Relaxed structures from a DFT study of a regular O atom near the interface of amorphous Al2O3 on amorphous In3GaZn2O8

They can include metastable forms and reference structures, such as a clean host or a free molecule. Learned potentials proposed many of the starting structures, and made any amorphous part.

A reaction's end (Al52Ga10HIn30O158Zn20, charge +1), relaxed in r2SCAN:
271
Lattice="11 0 0 0 11 0 0 0 26.1985" pbc="T T T"
O 7.534 9.463 0.235
O 0.341 10.059 0.203
In 8.204 3.529 0.477
O 5.524 7.134 0.627
In 2.562 3.731 0.695
Zn 6.974 0.241 0.813
Zn 3.611 0.334 0.798
O 9.227 5.188 1.014
Ga 5.723 5.263 1.073
In 3.443 7.439 1.116
In 9.391 9.09 1.091
O 5.993 3.173 1.157
O 1.291 7.729 1.166
O 3.854 5.204 1.443
In 0.099 6.007 1.458
Zn 0.045 2.391 1.642
O 9.176 2.22 1.718
O 3.274 9.658 1.736
O 3.292 2.021 1.924
Zn 1.336 9.706 1.968
O 1.025 3.96 2.28
O 5.863 0.11 2.407
O 9.456 7.481 2.418
O 0.865 0.771 2.572
O 8.856 10.512 2.565
Zn 8.47 5.727 2.743
In 5.337 2.104 2.811
O 6.537 5.623 2.76
O 3.919 7.251 3.172
Zn 4.134 5.187 3.45
Ga 10.322 0.069 3.53
Ga 2.34 1.521 3.489
Zn 8.876 2.713 3.556
O 0.573 6.493 3.629
O 0.249 9.424 3.643
In 4.276 9.432 3.582
O 7.166 1.954 3.949
O 9.447 4.492 4.024
Ga 10.201 7.724 4.137
O 4.725 3.518 4.204
O 6.16 8.908 4.185
In 7.264 10.689 4.155
O 3.57 0.362 4.27
In 0.652 4.415 4.338
Zn 2.309 7.11 4.323
O 10.052 1.491 4.612
In 6.432 6.881 4.594
O 2.658 5.275 4.837
O 1.777 2.565 4.895
O 8.551 7.121 5.019
O 2.95 8.71 5.236
Zn 1.183 9.482 5.393
In 6.317 2.87 5.639
O 8.857 10.154 5.566
O 6.86 4.989 5.689
O 10.857 8.086 5.912
O 6.344 0.473 5.986
Zn 4.313 0.491 6.054
In 8.967 4.978 6.081
In 3.142 3.893 6.222
O 0.118 4.835 6.324
O 5.153 6.919 6.272
In 9.172 1.031 6.486
Zn 1.185 1.583 6.538
O 4.513 2.367 6.611
O 8.137 2.94 6.749
In 8.89 8.406 6.867
O 1.181 10.653 6.873
Zn 0.394 6.559 7.088
In 3.892 8.245 7.144
Zn 5.871 5.475 7.327
O 10.617 1.996 7.518
O 4.299 10.291 7.616
O 2.126 2.833 7.75
O 9.37 6.418 7.666
O 1.794 7.751 7.883
O 7.168 8.726 7.998
In 6.437 10.747 8.005
O 4.175 4.714 8.076
Ga 0.938 9.463 8.227
O 8.368 0.537 8.389
In 4.005 2.535 8.704
O 10.181 9.139 8.789
O 5.957 1.706 8.903
In 7.791 2.767 8.855
O 6.835 4.813 8.92
In 0.381 3.023 9.107
Zn 8.638 5.595 9.264
O 4.38 8.023 9.257
O 9.447 3.85 9.723
Zn 2.281 7.495 9.832
In 6.569 8.165 9.938
O 1.813 9.645 9.851
In 3.95 10.105 9.866
O 3.256 1.074 10
In 4.822 5.201 10.053
In 9.271 0.073 10.187
O 6.074 10.214 10.197
Ga 10.162 8.043 10.342
O 10.856 1.346 10.391
O 1.819 3.739 10.411
O 8.507 7.194 10.421
O 0.532 6.897 10.635
Zn 1.495 0.435 10.664
O 4.632 3.245 10.714
Zn 5.961 1.62 10.903
O 7.959 1.674 10.879
O 3.204 6.3 11.068
O 6.022 6.476 11.165
O 9.857 9.508 11.519
Ga 3.002 2.748 11.562
In 9.239 2.956 11.863
In 1.423 5.304 11.867
O 3.737 9.528 12
Zn 7.88 6.377 12.15
O 2.109 1.289 12.321
In 4.491 7.472 12.294
O 10.816 4.043 12.477
O 6.26 8.572 12.647
O 5.304 1.232 12.664
O 7.986 4.54 12.661
O 2.897 4.074 12.849
Zn 5.523 10.347 12.751
O 10.013 1.397 13.282
Ga 9.927 8.953 13.294
O 8.709 7.551 13.508
Ga 0.832 1.442 13.589
In 2.454 9.472 13.627
O 0.626 8.368 13.731
O 3.401 7.541 14.001
O 0.936 5.65 14.078
Ga 5.889 2.05 14.169
Al 10.956 4.228 14.207
O 5.664 3.898 14.253
Al 7.489 4.207 14.312
Zn 3.83 4.493 14.365
O 7.698 2.414 14.467
In 7.138 8.525 14.552
O 6.345 10.461 14.644
O 1.288 10.938 14.554
O 0.925 2.867 14.741
O 9.395 9.919 14.807
Al 0.755 7.099 14.966
In 9.156 1.078 15.194
O 9.488 4.458 15.205
O 7.283 5.685 15.393
O 3.061 9.405 15.715
Al 3.637 7.657 15.838
O 5.248 1.588 15.895
O 4.041 5.785 15.894
O 10.213 7.264 15.877
O 5.617 7.698 15.925
Al 8.957 6.007 16.009
O 1.927 6.924 16.245
Al 1.795 10.529 16.241
Al 6.142 0.084 16.254
O 3 3.539 16.27
Al 9.756 8.97 16.298
Al 5.752 5.873 16.399
Al 1.224 2.649 16.499
O 8.075 8.448 16.61
O 10.386 2.061 16.699
Al 2.373 5.213 16.676
O 7.829 0.395 16.767
O 2.035 1.14 16.858
Al 4.534 2.881 16.916
O 0.266 9.739 16.935
O 0.652 4.341 17.023
O 5.709 4.206 17.244
Al 9.768 3.637 17.289
O 5.484 9.888 17.374
Al 6.516 8.32 17.455
O 8.877 5.224 17.61
O 8.029 2.922 17.766
O 3.866 7.782 17.866
O 6.596 6.452 17.98
Al 7.247 4.477 18.118
O 2.566 10.277 18.223
Al 7.935 1.266 18.292
Al 4.07 9.445 18.317
O 4.179 1.985 18.373
O 2.543 5.328 18.436
Al 2.51 1.144 18.677
Al 0.811 9.657 18.671
O 1.429 2.604 18.783
Al 2.687 6.995 18.919
Al 1.082 4.405 19.039
O 6.484 0.674 19.146
O 10.194 3.535 19.127
O 1.311 8.041 19.164
O 6.833 8.649 19.21
O 10.127 9.139 19.287
O 9.307 0.93 19.362
O 0.038 5.804 19.436
Al 10.869 1.9 19.504
O 0.765 0.249 19.557
Al 7.21 6.944 19.649
Al 5.042 1.538 19.865
O 7.495 4.721 19.889
Al 9.427 5.073 19.887
Al 10.646 7.484 19.899
O 8.901 6.846 20.022
O 4.519 9.455 20.128
Al 6.372 10.071 20.275
Al 9.451 10.408 20.271
O 3.335 0.941 20.381
O 3.415 6.83 20.528
O 5.541 3.113 20.734
O 5.938 6.507 20.836
O 1.813 4.353 20.888
O 7.942 10.279 21.099
H 4.675 3.359 21.15
O 0.411 1.955 21.261
Al 6.229 4.809 21.26
Al 4.776 7.843 21.273
O 5.575 0.529 21.358
Al 0.916 0.242 21.465
O 2.05 9.873 21.542
Al 3.747 10.551 21.463
O 9.825 4.675 21.588
Al 2.892 5.558 21.622
O 0.107 7.487 21.622
O 10.38 10.451 21.75
O 6.111 8.857 21.94
Al 1.336 3.147 22.083
O 4.298 4.612 22.203
Al 1.657 8.21 22.391
Al 6.534 1.495 22.54
Al 0.073 5.807 22.489
O 3.585 8.282 22.592
O 8.126 2.287 22.73
Al 7.507 9.575 22.661
O 7.164 4.902 22.814
O 1.84 6.35 22.793
O 2.74 2.477 23.013
Al 8.841 4.227 22.99
O 0.599 4.095 23.335
O 3.958 10.949 23.27
O 1.005 0.472 23.425
Al 10.401 10.026 23.44
O 8.931 8.922 23.478
O 6.876 0.008 23.584
Al 4.094 3.485 23.573
O 5.547 2.462 23.661
O 9.724 5.91 23.71
Al 2.636 0.911 23.874
O 0.706 8.847 23.864
O 4.918 6.357 24.083
Al 4.056 7.829 24.217
Al 8.684 1.683 24.331
Al 6.493 5.753 24.252
Al 9.175 7.396 24.418
Al 5.304 10.711 24.406
O 9.827 0.358 24.58
O 9.353 3.413 24.603
O 7.477 7.123 24.83
O 5.279 9.025 24.854
Al 0.095 3.853 24.988
O 3.984 3.386 25.338
O 2.739 7.981 25.348
Al 0.543 0.593 25.372
O 2.359 0.61 25.55
O 7.462 1.806 25.626
Al 5.672 2.581 25.592
O 6.563 4.594 25.58
Al 0.964 8.398 25.629
O 5.17 0.76 25.824
O 10.209 7.766 25.783
O 0.446 2.321 25.865
Al 6.49 8.199 25.86
O 1.022 4.958 25.988

A reaction's end (Al52Ga10HIn30O158Zn20, charge +1), relaxed in r2SCAN:
271
Lattice="11 0 0 0 11 0 0 0 26.1985" pbc="T T T"
O 7.508 9.457 0.249
O 0.282 10.043 0.22
In 8.2 3.522 0.438
O 5.476 7.118 0.553
Zn 6.934 0.231 0.829
Zn 3.575 0.328 0.783
In 2.504 3.733 0.757
O 9.173 5.194 1.014
Ga 5.692 5.256 1.062
In 3.42 7.441 1.112
In 9.368 9.088 1.092
O 5.969 3.192 1.181
O 1.274 7.722 1.153
In 0.048 6.018 1.445
O 3.823 5.209 1.455
O 9.138 2.22 1.716
Zn 0.008 2.357 1.665
O 3.246 9.656 1.739
O 3.266 2.006 1.94
Zn 1.309 9.705 1.969
O 0.974 3.94 2.298
O 5.835 0.109 2.428
O 9.437 7.474 2.418
O 0.839 0.75 2.593
O 8.835 10.504 2.579
Zn 8.431 5.719 2.746
In 5.308 2.107 2.824
O 6.495 5.657 2.754
O 3.91 7.264 3.165
Ga 2.315 1.502 3.502
Zn 8.852 2.721 3.549
Zn 4.139 5.205 3.456
Ga 10.291 0.048 3.566
O 0.56 6.488 3.62
O 0.232 9.409 3.649
In 4.265 9.439 3.576
O 7.144 1.959 3.952
O 9.422 4.5 4.027
Ga 10.191 7.716 4.136
O 4.709 3.53 4.223
O 6.144 8.918 4.203
In 7.252 10.694 4.16
O 3.559 0.359 4.285
In 0.635 4.416 4.345
Zn 2.297 7.11 4.312
O 10.034 1.505 4.609
In 6.423 6.893 4.601
O 2.644 5.279 4.836
O 1.766 2.562 4.901
O 8.541 7.131 5.026
O 2.943 8.704 5.235
Zn 1.178 9.472 5.393
In 6.317 2.874 5.648
O 8.875 10.164 5.553
O 6.853 4.993 5.689
O 10.854 8.077 5.914
O 6.356 0.476 5.998
Zn 4.318 0.486 6.061
In 8.957 4.989 6.084
In 3.152 3.882 6.199
O 0.103 4.832 6.33
O 5.148 6.918 6.278
In 9.166 1.043 6.487
Zn 1.19 1.578 6.545
O 4.518 2.36 6.618
O 8.138 2.95 6.759
In 8.895 8.414 6.864
O 1.193 10.648 6.871
Zn 0.392 6.556 7.093
In 3.886 8.246 7.141
Zn 5.869 5.475 7.33
O 10.623 1.971 7.536
O 4.304 10.289 7.621
O 2.128 2.842 7.742
O 9.367 6.427 7.671
O 1.792 7.752 7.886
O 7.173 8.732 7.991
In 6.438 10.752 8.016
O 4.179 4.71 8.078
Ga 0.942 9.465 8.228
O 8.368 0.542 8.393
In 4.005 2.542 8.705
O 10.184 9.151 8.793
O 5.96 1.71 8.915
In 7.794 2.771 8.864
O 6.839 4.82 8.924
In 0.387 3.029 9.103
Zn 8.645 5.598 9.268
O 4.383 8.022 9.252
O 9.455 3.854 9.724
Zn 2.288 7.501 9.833
In 6.572 8.157 9.924
O 1.817 9.65 9.852
In 3.955 10.108 9.867
O 3.259 1.077 9.996
In 4.825 5.206 10.053
In 9.281 0.076 10.183
O 6.08 10.203 10.207
Ga 10.167 8.048 10.342
O 10.857 1.36 10.406
O 1.831 3.741 10.405
O 8.512 7.199 10.424
O 0.537 6.901 10.631
Zn 1.497 0.442 10.661
O 4.639 3.249 10.718
Zn 5.969 1.645 10.915
O 7.968 1.678 10.887
O 3.213 6.308 11.068
O 6.03 6.479 11.167
O 9.867 9.512 11.522
Ga 3.008 2.749 11.562
In 9.263 2.953 11.864
In 1.437 5.311 11.859
O 3.753 9.525 11.996
Zn 7.889 6.385 12.155
O 2.123 1.284 12.319
In 4.505 7.471 12.301
O 10.838 4.044 12.474
O 5.31 1.226 12.668
O 8.002 4.543 12.659
O 6.276 8.569 12.666
Zn 5.547 10.344 12.726
O 2.909 4.08 12.842
O 10.037 1.409 13.3
Ga 9.951 8.953 13.294
O 8.731 7.551 13.516
Ga 0.856 1.439 13.597
In 2.482 9.484 13.631
O 0.654 8.38 13.726
O 3.414 7.547 14.005
O 0.961 5.66 14.066
Ga 5.9 2.016 14.188
O 5.662 3.87 14.245
Al 0.003 4.223 14.2
Al 7.465 4.192 14.289
Zn 3.831 4.468 14.375
O 7.708 2.409 14.466
In 7.173 8.557 14.556
O 6.36 10.49 14.646
O 1.324 10.947 14.57
O 0.986 2.872 14.734
O 9.417 9.922 14.807
Al 0.79 7.108 14.958
In 9.173 1.083 15.206
O 9.554 4.438 15.221
O 7.315 5.663 15.38
O 3.098 9.408 15.721
Al 3.662 7.659 15.838
O 5.265 1.589 15.929
O 4.07 5.792 15.891
O 10.242 7.274 15.862
O 5.649 7.702 15.92
Al 9 6.001 15.97
O 1.951 6.926 16.247
Al 6.16 0.084 16.27
O 3.044 3.55 16.267
Al 9.788 8.976 16.301
Al 1.843 10.539 16.254
Al 5.782 5.882 16.389
Al 1.278 2.643 16.492
O 8.101 8.467 16.61
O 10.448 2.048 16.687
Al 2.406 5.219 16.679
O 7.848 0.39 16.776
O 2.124 1.153 16.857
Al 4.571 2.9 16.937
O 0.306 9.742 16.93
O 0.699 4.336 17.014
Al 9.819 3.643 17.232
O 5.754 4.218 17.228
Al 6.542 8.323 17.449
O 5.503 9.886 17.383
O 8.935 5.237 17.576
O 8.083 2.921 17.691
O 3.89 7.774 17.87
Al 7.32 4.482 18.047
O 6.641 6.452 17.969
O 2.597 10.286 18.23
Al 7.936 1.287 18.289
Al 4.091 9.435 18.331
O 4.217 2.091 18.444
O 2.566 5.321 18.442
Al 2.568 1.167 18.686
Al 0.838 9.653 18.666
O 1.452 2.59 18.777
Al 2.715 6.988 18.925
Al 1.092 4.39 19.018
O 10.233 3.535 19.095
O 6.481 0.716 19.153
O 1.347 8.045 19.184
O 6.83 8.646 19.21
O 9.313 0.93 19.342
O 10.139 9.126 19.252
O 0.069 5.809 19.423
O 0.763 0.234 19.55
Al 10.881 1.887 19.475
Al 7.227 6.958 19.64
O 7.605 4.651 19.811
Al 5.069 1.621 19.945
Al 9.473 5.061 19.865
Al 10.658 7.483 19.889
O 8.914 6.831 20.01
O 4.526 9.424 20.133
Al 9.445 10.393 20.236
Al 6.358 10.089 20.259
O 3.345 0.954 20.387
O 3.446 6.776 20.538
O 5.978 6.397 20.821
O 1.771 4.324 20.887
O 5.764 3.002 21.012
O 7.936 10.266 21.06
O 0.383 1.934 21.25
Al 6.471 4.7 21.178
Al 4.815 7.779 21.309
Al 0.889 0.223 21.439
O 5.553 0.472 21.364
Al 3.764 10.546 21.452
H 4.362 3.802 21.582
O 9.824 4.671 21.586
Al 2.783 5.571 21.61
O 0.105 7.487 21.613
O 2.051 9.888 21.554
O 10.363 10.415 21.723
O 6.138 8.81 21.956
Al 1.284 3.122 22.096
O 4.093 4.481 22.259
Al 6.437 1.725 22.381
Al 1.644 8.222 22.399
Al 0.032 5.816 22.503
O 3.568 8.273 22.572
Al 7.504 9.625 22.648
O 8.099 2.345 22.713
O 7.196 4.893 22.808
O 1.801 6.348 22.814
Al 8.857 4.178 23.008
O 2.646 2.389 23.061
O 3.947 10.929 23.271
O 0.918 0.411 23.434
O 0.567 4.079 23.351
Al 10.393 10.037 23.432
O 8.912 8.933 23.477
O 6.925 0.11 23.556
O 5.481 2.457 23.718
Al 3.97 3.362 23.689
O 9.705 5.906 23.719
Al 2.563 0.788 23.872
O 4.906 6.36 23.942
O 0.682 8.829 23.866
Al 6.472 5.742 24.219
Al 4.066 7.847 24.199
Al 8.533 1.582 24.286
Al 9.149 7.399 24.41
Al 5.342 10.764 24.369
O 9.765 0.344 24.587
O 9.322 3.367 24.622
O 7.454 7.107 24.824
O 5.3 9.053 24.807
Al 0.06 3.815 25.005
O 2.739 7.982 25.332
Al 0.471 0.579 25.394
O 3.917 3.355 25.423
O 2.295 0.531 25.55
Al 5.644 2.581 25.631
O 6.499 4.58 25.555
Al 0.945 8.385 25.624
O 7.408 1.801 25.654
O 5.141 0.75 25.834
O 10.185 7.75 25.784
Al 6.476 8.203 25.835
O 0.436 2.3 25.894
O 0.973 4.94 26.002

A reaction's end (Al52Ga10HIn30O158Zn20, charge +1), relaxed in HSE06:
271
Lattice="11 0 0 0 11 0 0 0 26.1985" pbc="T T T"
O 7.534 9.449 0.234
O 0.339 10.049 0.199
In 8.214 3.525 0.465
O 5.514 7.146 0.603
In 2.589 3.732 0.707
Zn 6.963 0.224 0.802
Zn 3.612 0.331 0.792
O 9.249 5.164 1.024
O 6.017 3.172 1.141
Ga 5.736 5.285 1.065
In 3.444 7.445 1.105
O 1.291 7.704 1.142
In 9.38 9.069 1.088
O 3.873 5.202 1.439
In 0.112 5.985 1.449
Zn 0.058 2.381 1.625
O 9.185 2.233 1.715
O 3.273 9.652 1.741
O 3.304 2.014 1.929
Zn 1.333 9.698 1.958
O 1.042 3.949 2.28
O 5.874 0.123 2.408
O 9.475 7.47 2.404
O 0.872 0.77 2.579
O 8.864 10.485 2.571
Zn 8.483 5.716 2.745
In 5.37 2.107 2.785
O 6.544 5.656 2.75
O 3.902 7.247 3.151
Zn 4.138 5.164 3.447
Ga 10.329 0.058 3.518
Ga 2.354 1.511 3.494
Zn 8.887 2.682 3.561
O 0.576 6.472 3.615
O 0.256 9.417 3.641
In 4.253 9.41 3.59
O 7.17 1.937 3.96
O 9.45 4.47 4.028
Ga 10.212 7.713 4.12
O 4.753 3.492 4.176
O 6.141 8.913 4.176
In 7.258 10.683 4.164
O 3.543 0.323 4.286
In 0.656 4.404 4.328
Zn 2.315 7.075 4.317
O 10.045 1.453 4.624
In 6.448 6.893 4.595
O 2.672 5.241 4.842
O 1.777 2.555 4.896
O 8.552 7.123 4.995
O 2.939 8.677 5.237
Zn 1.183 9.469 5.401
In 6.311 2.87 5.625
O 8.826 10.155 5.594
O 6.867 4.983 5.681
O 10.844 8.076 5.896
O 6.353 0.477 6.001
Zn 4.333 0.49 6.052
In 8.968 4.955 6.068
In 3.106 3.877 6.251
O 0.117 4.84 6.296
O 5.164 6.921 6.258
In 9.156 1.026 6.5
Zn 1.163 1.577 6.544
O 4.511 2.379 6.607
O 8.112 2.93 6.756
In 8.892 8.392 6.846
O 1.158 10.643 6.881
Zn 0.374 6.558 7.079
In 3.89 8.231 7.127
Zn 5.861 5.458 7.311
O 10.592 2.038 7.494
O 9.346 6.394 7.642
O 4.325 10.262 7.6
O 2.121 2.81 7.774
O 1.786 7.743 7.872
O 7.179 8.725 7.965
In 6.449 10.74 8.008
O 4.165 4.7 8.072
Ga 0.93 9.45 8.231
O 8.367 0.544 8.42
In 4.008 2.508 8.699
O 10.182 9.108 8.778
O 5.96 1.701 8.928
In 7.778 2.768 8.856
O 6.815 4.809 8.919
In 0.353 2.994 9.119
O 4.384 7.993 9.216
Zn 8.625 5.584 9.255
O 9.424 3.833 9.738
Zn 2.237 7.499 9.828
O 1.829 9.621 9.84
In 3.965 10.067 9.843
In 6.549 8.122 9.859
O 3.294 1.023 9.963
In 4.779 5.216 10.035
In 9.253 0.104 10.227
O 6.076 10.149 10.182
O 10.89 1.288 10.339
Ga 10.122 8.055 10.342
O 1.752 3.778 10.416
O 8.479 7.188 10.414
Zn 1.547 0.431 10.654
O 4.574 3.263 10.703
O 0.492 6.916 10.658
Zn 5.933 1.652 10.917
O 7.956 1.698 10.909
O 3.174 6.316 11.055
O 5.98 6.494 11.136
O 9.817 9.514 11.524
Ga 2.946 2.837 11.568
In 9.188 3.001 11.906
In 1.367 5.342 11.873
O 3.718 9.52 12.005
Zn 7.828 6.432 12.167
O 2.101 1.356 12.297
In 4.461 7.468 12.287
O 10.789 4.043 12.5
O 5.341 1.21 12.676
O 7.958 4.585 12.696
O 6.211 8.527 12.724
O 2.873 4.154 12.846
Zn 5.516 10.32 12.753
O 10.023 1.427 13.302
Ga 9.914 8.971 13.306
O 8.685 7.591 13.526
Ga 0.845 1.462 13.59
In 2.457 9.446 13.646
O 0.612 8.39 13.757
O 3.398 7.534 14.01
O 0.884 5.682 14.057
Ga 5.9 2.015 14.191
Al 10.957 4.232 14.226
O 5.635 3.863 14.265
Al 7.43 4.21 14.321
Zn 3.808 4.469 14.392
O 7.701 2.429 14.465
O 1.341 10.96 14.54
In 7.122 8.54 14.585
O 0.95 2.884 14.748
O 6.355 10.482 14.664
O 9.412 9.95 14.819
Al 0.739 7.109 14.979
In 9.161 1.101 15.203
O 9.523 4.452 15.268
O 7.284 5.664 15.421
O 3.055 9.393 15.726
Al 3.629 7.647 15.847
O 5.262 1.587 15.92
O 4.045 5.787 15.915
O 10.197 7.275 15.888
O 5.621 7.692 15.945
Al 8.962 6 16.026
O 1.921 6.907 16.242
Al 1.803 10.536 16.239
Al 6.159 0.087 16.28
O 3.018 3.544 16.275
Al 9.754 8.987 16.298
Al 5.75 5.878 16.427
Al 1.23 2.653 16.509
O 8.069 8.48 16.614
O 10.396 2.072 16.694
Al 2.384 5.212 16.7
O 7.842 0.418 16.775
O 2.042 1.145 16.864
Al 4.547 2.885 16.931
O 0.274 9.744 16.931
O 0.677 4.343 17.035
Al 9.781 3.652 17.277
O 5.717 4.211 17.263
O 5.489 9.886 17.385
Al 6.519 8.321 17.468
O 8.891 5.237 17.635
O 8.044 2.937 17.769
O 3.86 7.782 17.873
O 6.608 6.455 17.99
Al 7.262 4.487 18.123
O 2.572 10.284 18.223
Al 7.944 1.284 18.3
Al 4.069 9.443 18.316
O 4.184 1.996 18.387
O 2.549 5.332 18.454
Al 2.518 1.147 18.681
Al 0.818 9.662 18.667
O 1.438 2.605 18.787
Al 2.689 6.998 18.933
Al 1.084 4.406 19.044
O 6.49 0.686 19.143
O 10.213 3.543 19.123
O 1.318 8.049 19.167
O 6.83 8.643 19.218
O 10.136 9.145 19.281
O 9.318 0.941 19.36
O 0.049 5.812 19.437
Al 10.88 1.906 19.504
O 0.769 0.251 19.555
Al 7.22 6.943 19.658
Al 5.049 1.541 19.873
O 7.504 4.731 19.892
Al 9.439 5.083 19.877
Al 10.654 7.491 19.899
O 8.911 6.853 20.019
O 4.522 9.457 20.125
Al 6.374 10.074 20.274
Al 9.463 10.416 20.262
O 3.345 0.937 20.381
O 3.428 6.828 20.535
O 5.557 3.115 20.754
O 5.951 6.507 20.848
O 1.813 4.36 20.895
O 7.951 10.282 21.083
H 4.701 3.373 21.175
O 0.426 1.955 21.258
Al 6.255 4.811 21.263
Al 4.785 7.845 21.273
O 5.586 0.533 21.354
Al 0.921 0.242 21.461
O 2.054 9.876 21.542
Al 3.749 10.545 21.459
O 9.832 4.683 21.581
Al 2.899 5.557 21.629
O 0.117 7.49 21.617
O 10.385 10.455 21.742
O 6.117 8.87 21.925
Al 1.339 3.151 22.084
O 4.29 4.598 22.214
Al 1.661 8.212 22.387
Al 6.542 1.503 22.536
Al 0.081 5.81 22.476
O 3.589 8.292 22.585
Al 7.514 9.587 22.644
O 8.129 2.289 22.727
O 7.174 4.904 22.82
O 1.844 6.356 22.789
O 2.733 2.477 23.025
Al 8.86 4.252 22.995
O 0.597 4.099 23.331
O 3.961 10.957 23.258
O 1.005 0.465 23.419
Al 10.405 10.027 23.429
O 8.932 8.928 23.459
O 6.882 0.011 23.573
Al 4.095 3.471 23.578
O 5.549 2.455 23.663
O 9.726 5.921 23.693
Al 2.633 0.903 23.867
O 0.705 8.847 23.858
O 4.93 6.377 24.064
Al 6.496 5.761 24.249
Al 4.059 7.839 24.21
Al 8.693 1.689 24.319
Al 9.178 7.406 24.399
Al 5.309 10.721 24.388
O 9.829 0.356 24.564
O 9.364 3.418 24.596
O 7.482 7.134 24.814
O 5.281 9.038 24.839
Al 0.112 3.829 24.983
O 3.996 3.38 25.342
O 2.743 7.987 25.343
Al 0.544 0.575 25.358
O 2.36 0.594 25.538
O 7.472 1.814 25.612
Al 5.684 2.573 25.588
O 6.575 4.621 25.59
Al 0.96 8.396 25.621
O 5.18 0.754 25.817
O 10.202 7.777 25.766
Al 6.487 8.202 25.837
O 0.44 2.296 25.851
O 1.038 4.918 25.994
